Relaxed surfaces of Co2MnGa (Fm-3m)

Miller indices refer to the conventional cell with roughly a = 5.7 Å. A slab's termination, or an adsorbate's site, needn't be the most stable one. Unless it was free, the lattice is the bulk crystal's, which may come from another functional.

A (110) slab (8 Co, 4 Ga and 4 Mn atoms, net moment 19.6 μB), relaxed in RPBE:
16
Lattice="4.0791 0 0 0 5.7687 0 0 0 20.3987" pbc="T T F"
Ga 0 2.884 7.025
Mn 0 0 7.138
Co 2.04 1.501 7.204
Co 2.04 4.268 7.204
Ga 2.04 0 9.189
Co 0 1.456 9.165
Mn 2.04 2.884 9.188
Co 0 4.313 9.165
Mn 0 0 11.211
Co 2.04 1.429 11.234
Ga 0 2.884 11.209
Co 2.04 4.34 11.234
Co 0 1.384 13.194
Co 0 4.385 13.194
Mn 2.04 2.884 13.261
Ga 2.04 0 13.374

A (110) slab with F added as an adsorbate (16 Co, 1 F, 8 Ga and 8 Mn atoms, net moment 39.5 μB), relaxed in RPBE with the first 16 atoms held:
33
Lattice="4.0791 5.7687 0 -4.0791 5.7687 0 0 0 20.3987" pbc="T T F"
Ga 0 2.884 5.775
Ga 0 8.653 5.775
Mn 0 0 5.888
Mn 0 5.769 5.888
Co -2.04 4.268 5.954
Co 2.04 4.268 5.954
Co -2.04 7.269 5.954
Co 2.04 7.269 5.954
Co 0 1.456 7.915
Mn -2.04 2.884 7.938
Mn 2.04 2.884 7.938
Co 0 4.313 7.915
Ga -2.04 5.769 7.939
Ga 2.04 5.769 7.939
Co 0 7.224 7.915
Co 0 10.082 7.915
Ga -0.012 2.884 9.961
Co -2.041 4.333 9.982
Co 2.032 4.333 9.972
Mn -0.006 5.788 9.96
Co -2.047 7.204 9.972
Co 2.038 7.204 9.982
Ga -0.004 8.653 9.964
Mn -0.006 11.519 9.96
Co -0.008 1.355 11.938
Co -0.008 4.414 11.938
Mn 1.968 2.884 12.001
Co -0.001 7.124 11.999
Co -0.001 10.183 11.999
Mn -1.985 2.884 12.052
Ga 2.042 5.748 12.076
Ga -2.037 5.789 12.076
F 0.386 8.653 13.392

A (110) slab with F added as an adsorbate (16 Co, 1 F, 8 Ga and 8 Mn atoms, net moment 39.6 μB), relaxed in RPBE with the first 16 atoms held:
33
Lattice="4.0791 5.7687 0 -4.0791 5.7687 0 0 0 20.3987" pbc="T T F"
Ga 0 2.884 5.775
Ga 0 8.653 5.775
Mn 0 0 5.888
Mn 0 5.769 5.888
Co -2.04 4.268 5.954
Co 2.04 4.268 5.954
Co -2.04 7.269 5.954
Co 2.04 7.269 5.954
Co 0 1.456 7.915
Mn -2.04 2.884 7.938
Mn 2.04 2.884 7.938
Co 0 4.313 7.915
Ga -2.04 5.769 7.939
Ga 2.04 5.769 7.939
Co 0 7.224 7.915
Co 0 10.082 7.915
Mn 0 0.015 9.962
Ga 0 2.884 9.961
Co -2.041 4.333 9.977
Co 2.041 4.333 9.977
Mn 0 5.754 9.962
Co -2.038 7.205 9.977
Co 2.038 7.205 9.977
Ga 0 8.653 9.959
Co 0 7.134 11.94
Co 0 10.172 11.94
Co 0 1.342 11.997
Co 0 4.426 11.998
Mn -1.984 8.653 12.033
Mn 1.984 8.653 12.033
Ga -2.039 5.769 12.078
Ga 2.039 5.769 12.078
F 0 2.884 13.379

A (110) slab with F added as an adsorbate (16 Co, 1 F, 8 Ga and 8 Mn atoms, net moment 38.4 μB), relaxed in RPBE with the first 16 atoms held:
33
Lattice="4.0791 5.7687 0 -4.0791 5.7687 0 0 0 20.3987" pbc="T T F"
Ga 0 2.884 5.775
Ga 0 8.653 5.775
Mn 0 0 5.888
Mn 0 5.769 5.888
Co -2.04 4.268 5.954
Co 2.04 4.268 5.954
Co -2.04 7.269 5.954
Co 2.04 7.269 5.954
Co 0 1.456 7.915
Mn -2.04 2.884 7.938
Mn 2.04 2.884 7.938
Co 0 4.313 7.915
Ga -2.04 5.769 7.939
Ga 2.04 5.769 7.939
Co 0 7.224 7.915
Co 0 10.082 7.915
Mn 0 0 9.958
Ga 0.012 2.884 9.955
Co -2.04 4.329 9.967
Co 2.04 4.319 9.998
Mn 0 5.769 9.958
Co -2.04 7.218 9.998
Co 2.04 7.209 9.967
Ga -0.012 8.653 9.955
Co 0.003 1.383 11.921
Co 0.002 4.385 11.921
Co -0.003 7.152 11.921
Co -0.002 10.154 11.921
Mn -2.04 2.884 12.002
Ga -2.04 5.74 12.082
Ga 2.04 5.798 12.08
Mn 2.04 2.884 12.175
F 2.04 2.895 13.985

A (110) slab (16 Co, 8 Ga and 8 Mn atoms, net moment 39.1 μB), relaxed in RPBE with the first 16 atoms held:
32
Lattice="4.0791 5.7687 0 -4.0791 5.7687 0 0 0 20.3987" pbc="T T F"
Ga 0 2.884 5.775
Ga 0 8.653 5.775
Mn 0 0 5.888
Mn 0 5.769 5.888
Co -2.04 4.268 5.954
Co 2.04 4.268 5.954
Co -2.04 7.269 5.954
Co 2.04 7.269 5.954
Co 0 1.456 7.915
Mn -2.04 2.884 7.938
Mn 2.04 2.884 7.938
Co 0 4.313 7.915
Ga -2.04 5.769 7.939
Ga 2.04 5.769 7.939
Co 0 7.224 7.915
Co 0 10.082 7.915
Ga -0.003 2.884 9.959
Co -2.042 4.339 9.981
Co 2.037 4.339 9.981
Mn -0.002 5.769 9.96
Mn 4.077 5.768 9.961
Co -2.042 7.199 9.981
Co 2.037 7.199 9.981
Ga -0.002 8.653 9.961
Co -0.004 1.382 11.944
Co -0.004 4.386 11.943
Co -0.004 7.153 11.944
Co -0.004 10.154 11.945
Mn 2.034 2.884 12.009
Mn 2.037 8.653 12.009
Ga -2.043 5.769 12.115
Ga 2.036 5.768 12.115
